Relaxed structures: Fm-3m Pt(111) on Pnma PdGe(011)

12 cells of Pt(111) on 2 of PdGe(011), with [10-1] along [100]; the film is strained by +3.6% and −0.2% in the plane and −2.1% along its normal. The learned potential PET-MAD placed the film on the substrate, for up to three pairs of terminations. DFT then relaxed up to 6 Å on each side of the interface, with the rest of the substrate held and the rest of the film rigid, and the same atoms of each slab alone.

The interface (Ge32Pd32Pt72), relaxed in r2SCAN+rVV10:
136
Lattice="5.7658 0 0 0 14.4339 0 0 0 38.4" pbc="T T F"
Ge 1.898 0.418 7.247
Ge 0.997 4.028 7.244
Ge 1.898 7.635 7.247
Ge 0.997 11.245 7.244
Pd 2.859 2.593 8.105
Pd 0.03 6.201 8.098
Pd 2.859 9.81 8.105
Pd 0.03 13.418 8.098
Pd 0.079 1.876 8.341
Pd 2.811 5.485 8.347
Pd 0.079 9.093 8.341
Pd 2.811 12.702 8.347
Ge 3.95 0.41 9.03
Ge 4.706 4.018 9.032
Ge 3.95 7.627 9.03
Ge 4.706 11.235 9.032
Ge 1.784 2.065 10.236
Ge 1.099 5.673 10.235
Ge 1.784 9.282 10.236
Ge 1.099 12.89 10.235
Pd 5.719 0.582 11.03
Pd 2.931 4.191 11.033
Pd 5.719 7.799 11.03
Pd 2.931 11.408 11.033
Pd 0.007 3.562 11.363
Pd 2.877 7.171 11.362
Pd 0.007 10.779 11.363
Pd 2.877 14.388 11.362
Ge 3.948 2.083 12.184
Ge 4.701 5.692 12.184
Ge 3.948 9.3 12.184
Ge 4.701 12.909 12.184
Ge 1.095 0.167 13.275
Ge 1.811 3.795 13.254
Ge 1.083 7.436 13.256
Ge 1.816 11.022 13.29
Pd 5.746 2.294 14.047
Pd 2.916 5.953 14.049
Pd 5.746 9.533 14.103
Pd 2.93 13.136 14.123
Pd 2.865 1.676 14.438
Pd 0.042 5.309 14.382
Pd 2.863 8.914 14.437
Pd 0.051 12.509 14.453
Ge 3.982 3.832 15.134
Ge 4.685 0.197 15.337
Ge 4.68 7.417 15.296
Ge 4.012 11.028 15.297
Ge 1.027 1.887 16.34
Ge 1.762 5.599 16.291
Ge 1.044 9.136 16.408
Ge 1.844 12.794 16.452
Pd 5.706 4.104 17.043
Pd 2.795 3.369 17.204
Pd 2.893 7.708 17.157
Pd 2.959 0.509 17.255
Pd 0.047 11.285 17.281
Pd 2.881 10.604 17.448
Pd 5.746 6.919 17.499
Pd 0.105 14.318 17.55
Ge 4.722 2.212 18.218
Ge 3.569 5.496 18.183
Ge 4.047 12.769 18.196
Ge 4.741 9.086 18.26
Pt 1.657 1.026 19.939
Pt 0.356 3.443 19.892
Pt 1.784 5.87 19.907
Pt 3.156 3.429 19.991
Pt 3.124 8.289 20.007
Pt 1.623 10.668 19.993
Pt 4.517 10.774 20.029
Pt 0.235 13.072 20.042
Pt 4.785 5.875 20.144
Pt 0.354 8.268 20.088
Pt 4.511 0.942 20.168
Pt 2.944 13.083 20.223
Pt 3.075 1.841 22.3
Pt 0.231 1.869 22.277
Pt 4.585 4.222 22.3
Pt 1.697 4.256 22.252
Pt 0.327 6.643 22.346
Pt 3.172 6.633 22.292
Pt 4.586 9.043 22.302
Pt 1.721 9.057 22.317
Pt 0.232 11.449 22.302
Pt 3.103 11.428 22.353
Pt 4.527 13.841 22.389
Pt 1.593 13.911 22.371
Pt 3.094 0.224 24.544
Pt 1.659 2.635 24.506
Pt 4.541 2.625 24.517
Pt 0.244 5.02 24.528
Pt 3.121 5.021 24.524
Pt 1.716 7.43 24.535
Pt 4.58 7.422 24.528
Pt 0.249 9.826 24.522
Pt 3.139 9.824 24.538
Pt 1.665 12.242 24.536
Pt 0.204 0.242 24.557
Pt 4.565 12.224 24.553
Pt 1.677 0.999 26.725
Pt 4.56 0.999 26.725
Pt 0.236 3.405 26.725
Pt 3.119 3.405 26.725
Pt 1.677 5.811 26.725
Pt 4.56 5.811 26.725
Pt 0.236 8.216 26.725
Pt 3.119 8.216 26.725
Pt 1.677 10.622 26.725
Pt 4.56 10.622 26.725
Pt 0.236 13.027 26.725
Pt 3.119 13.027 26.725
Pt 0.237 1.779 28.924
Pt 3.12 1.779 28.924
Pt 1.678 4.185 28.924
Pt 4.561 4.185 28.924
Pt 0.237 6.59 28.924
Pt 3.12 6.59 28.924
Pt 1.678 8.996 28.924
Pt 4.561 8.996 28.924
Pt 0.237 11.402 28.924
Pt 3.12 11.402 28.924
Pt 1.678 13.807 28.924
Pt 4.561 13.807 28.924
Pt 0.239 0.151 31.162
Pt 3.122 0.151 31.162
Pt 1.68 2.557 31.162
Pt 4.563 2.557 31.162
Pt 0.239 4.963 31.162
Pt 3.122 4.963 31.162
Pt 1.68 7.368 31.162
Pt 4.563 7.368 31.162
Pt 0.239 9.774 31.162
Pt 3.122 9.774 31.162
Pt 1.68 12.179 31.162
Pt 4.563 12.179 31.162

The strained slab of Fm-3m Pt(111) alone (Pt72), relaxed in r2SCAN+rVV10:
72
Lattice="5.7658 0 0 0 14.4339 0 0 0 25.6" pbc="T T F"
Pt 1.694 1.105 7.286
Pt 4.577 1.105 7.286
Pt 0.253 3.511 7.286
Pt 3.136 3.511 7.286
Pt 1.694 5.917 7.286
Pt 4.577 5.917 7.286
Pt 0.252 8.322 7.286
Pt 3.135 8.322 7.286
Pt 1.693 10.728 7.286
Pt 4.576 10.728 7.286
Pt 0.252 13.134 7.286
Pt 3.135 13.133 7.286
Pt 0.251 1.86 9.524
Pt 3.134 1.86 9.524
Pt 1.692 4.265 9.524
Pt 4.575 4.265 9.524
Pt 0.251 6.671 9.524
Pt 3.133 6.671 9.524
Pt 1.692 9.077 9.524
Pt 4.574 9.077 9.524
Pt 0.25 11.482 9.524
Pt 3.133 11.482 9.524
Pt 1.692 13.888 9.524
Pt 4.574 13.888 9.524
Pt 0.249 0.234 11.713
Pt 3.132 0.234 11.713
Pt 1.691 2.639 11.713
Pt 4.574 2.639 11.713
Pt 0.25 5.045 11.713
Pt 3.133 5.045 11.713
Pt 1.691 7.451 11.713
Pt 4.574 7.451 11.713
Pt 0.249 9.857 11.713
Pt 3.132 9.857 11.713
Pt 1.691 12.262 11.713
Pt 4.574 12.262 11.713
Pt 1.691 1.014 13.9
Pt 4.574 1.014 13.9
Pt 0.25 3.42 13.9
Pt 3.132 3.42 13.9
Pt 1.691 5.825 13.9
Pt 4.574 5.825 13.9
Pt 0.25 8.231 13.9
Pt 3.132 8.231 13.9
Pt 1.691 10.636 13.9
Pt 4.574 10.636 13.9
Pt 0.25 13.042 13.9
Pt 3.132 13.042 13.9
Pt 0.251 1.794 16.098
Pt 3.134 1.794 16.098
Pt 1.692 4.199 16.098
Pt 4.575 4.199 16.098
Pt 0.251 6.605 16.098
Pt 3.134 6.605 16.098
Pt 1.692 9.011 16.098
Pt 4.575 9.011 16.098
Pt 0.251 11.416 16.098
Pt 3.134 11.416 16.098
Pt 1.692 13.822 16.098
Pt 4.575 13.822 16.098
Pt 0.253 0.166 18.336
Pt 3.136 0.166 18.336
Pt 1.694 2.571 18.336
Pt 4.577 2.571 18.336
Pt 0.253 4.977 18.336
Pt 3.136 4.977 18.336
Pt 1.694 7.383 18.336
Pt 4.577 7.383 18.336
Pt 0.253 9.789 18.336
Pt 3.136 9.789 18.336
Pt 1.694 12.194 18.336
Pt 4.577 12.194 18.336
